Relaxed structures: Fm-3m Au(100) on F-43m YNiBi(100)

5 cells of Au(100) on 2 of YNiBi(100), with [031] along [001]; the film is strained by −1.1% and −1.1% in the plane and +1.8% along its normal. The learned potential PET-MAD placed the film on the substrate, for up to three pairs of terminations. DFT then relaxed up to 6 Å on each side of the interface, with the rest of the substrate held and the rest of the film rigid, and the same atoms of each slab alone.

The strained slab of Fm-3m Au(100) alone (Au30), relaxed in r2SCAN+rVV10:
30
Lattice="4.5449 4.5449 0 -4.5449 4.5449 0 0 0 24" pbc="T T F"
Au 1.791 3.179 6.846
Au -0.936 4.088 6.846
Au -3.663 4.997 6.846
Au 2.7 5.906 6.846
Au -0.027 6.815 6.846
Au -0.029 2.271 8.894
Au -2.756 3.18 8.895
Au 3.607 4.089 8.894
Au 0.88 4.998 8.895
Au -1.847 5.907 8.895
Au 1.786 3.181 10.973
Au -0.941 4.09 10.973
Au -3.668 4.999 10.973
Au 2.695 5.908 10.973
Au -0.032 6.817 10.973
Au -0.034 2.272 13.048
Au -2.761 3.181 13.048
Au 3.601 4.09 13.048
Au 0.875 4.999 13.048
Au -1.852 5.908 13.048
Au 1.778 3.172 15.154
Au -0.949 4.081 15.154
Au -3.676 4.99 15.154
Au 2.687 5.899 15.154
Au -0.04 6.808 15.154
Au -0.038 2.263 17.24
Au -2.765 3.172 17.24
Au 3.598 4.081 17.24
Au 0.871 4.99 17.24
Au -1.856 5.899 17.24
